Relaxed surfaces of FePAs (Pmn21)

Miller indices refer to the conventional cell with roughly a = 2.8 Å, b = 5.1 Å, c = 5.8 Å. A slab's termination, or an adsorbate's site, needn't be the most stable one. Unless it was free, the lattice is the bulk crystal's, which may come from another functional.

A (110) slab (10 As, 10 Fe and 10 P atoms), relaxed in r2SCAN:
30
Lattice="5.797 0 0 0 5.8123 0 0 0 24.8325" pbc="T T F"
As 3.676 3.227 7.11
P 4.936 0.356 7.269
Fe 5.741 2.332 7.624
Fe 2.978 5.384 7.579
P 2.079 1.589 7.837
As 0.768 4.511 7.768
P 4.973 1.711 9.546
As 3.647 4.548 9.572
Fe 2.891 1.005 9.915
Fe 0.02 3.732 10.013
As 0.744 0.122 10.355
P 2.077 2.992 10.416
As 3.642 0.117 11.997
P 5.001 3.057 11.981
Fe 2.91 2.327 12.378
Fe 0.012 5.078 12.455
As 0.744 1.475 12.835
P 2.103 4.348 12.851
P 4.976 4.413 14.416
As 3.643 1.47 14.477
Fe 2.918 3.673 14.819
Fe 5.79 0.588 14.917
As 0.749 2.857 15.26
P 2.074 5.694 15.287
P 4.978 0.004 16.995
As 3.667 2.894 17.065
Fe 2.842 5.073 17.209
Fe 0.079 2.021 17.254
P 2.038 1.236 17.563
As 0.778 4.178 17.723

A (001) slab (6 As, 6 Fe and 6 P atoms), relaxed in r2SCAN with the first 8 atoms held:
18
Lattice="2.7973 0 0 0 5.0949 0 0 0 30.1858" pbc="T T F"
As 0 2.952 11.522
P 1.399 0.355 12.867
Fe 0 3.909 13.681
As 1.399 2.143 14.42
P 0 4.74 15.766
Fe 1.399 1.186 16.58
As 0 2.952 17.319
P 1.399 0.355 18.664
P 1.399 0.32 7.058
Fe 0 3.957 7.999
As 1.399 2.131 8.578
P 0 4.749 9.98
Fe 1.399 1.188 10.78
Fe 0 3.911 19.474
As 1.399 2.16 20.204
P 0 4.733 21.593
Fe 1.399 1.25 22.249
As 0 2.95 23.236

A (100) slab (20 As, 20 Fe and 20 P atoms), relaxed in r2SCAN:
60
Lattice="5.797 0 0 0 10.1898 0 0 0 28.1266" pbc="T T F"
As 3.644 7.275 7.019
P 2.039 5.529 7.196
Fe 5.791 6.275 7.16
P 4.975 4.75 8.437
As 0.749 8.039 8.365
As 0.818 2.967 8.537
Fe 2.846 4.026 8.548
Fe 2.976 8.877 8.576
P 4.896 9.749 8.688
As 3.633 2.163 9.708
P 2.115 0.344 9.768
Fe 0.009 1.182 9.809
P 2.07 5.457 9.938
Fe 0.007 6.272 9.904
As 3.648 7.2 9.916
As 0.772 2.948 11.268
Fe 2.923 3.901 11.284
P 5.002 4.728 11.287
As 0.739 8.053 11.255
Fe 2.892 9.023 11.28
P 4.963 9.835 11.285
Fe 0.012 1.185 12.636
As 3.648 2.141 12.623
P 2.098 0.361 12.651
P 2.104 5.448 12.68
Fe 0.013 6.279 12.681
As 3.645 7.243 12.682
As 0.752 8.045 14.05
As 0.752 2.95 14.077
Fe 2.91 3.91 14.065
P 4.991 4.74 14.059
Fe 2.91 9.005 14.061
P 4.991 9.835 14.067
P 2.104 0.354 15.446
Fe 0.013 1.184 15.446
As 3.645 2.148 15.445
P 2.098 5.456 15.475
Fe 0.012 6.28 15.491
As 3.648 7.236 15.504
Fe 2.892 3.928 16.846
P 4.963 4.741 16.842
Fe 2.923 8.996 16.842
P 5.002 9.823 16.84
As 0.739 2.958 16.871
As 0.772 8.043 16.858
P 2.07 0.362 18.189
Fe 0.007 1.177 18.223
As 3.648 2.105 18.211
Fe 0.009 6.276 18.317
P 2.115 5.439 18.358
As 3.633 7.258 18.418
P 4.896 4.654 19.438
Fe 2.976 3.782 19.55
As 0.818 8.062 19.59
Fe 2.846 9.121 19.579
P 4.975 9.845 19.689
As 0.749 2.944 19.762
P 2.039 0.434 20.93
Fe 5.791 1.18 20.967
As 3.644 2.18 21.108

A (011) slab (8 As, 8 Fe and 8 P atoms), relaxed in r2SCAN with the first 10 atoms held:
24
Lattice="2.7973 0 0 0 7.7178 0 0 0 29.13" pbc="T T F"
As 1.399 7.582 11.885
Fe 1.399 5.328 12.592
Fe 0 1.586 12.724
P 1.399 3.214 13.344
As 0 5.939 14.406
P 0 0.568 14.724
As 1.399 3.228 15.712
Fe 1.399 0.974 16.419
Fe 0 4.949 16.551
P 1.399 6.578 17.171
P 0 0.488 7.663
As 1.399 4.197 7.961
Fe 1.399 1.87 8.719
Fe 0 5.964 8.891
P 1.399 7.503 9.57
As 0 2.558 10.53
P 0 4.911 10.875
As 0 1.608 18.234
P 0 3.962 18.585
As 1.399 6.63 19.527
Fe 1.399 4.364 20.293
Fe 0 0.62 20.368
P 1.399 2.233 20.897
As 0 5.687 21.794
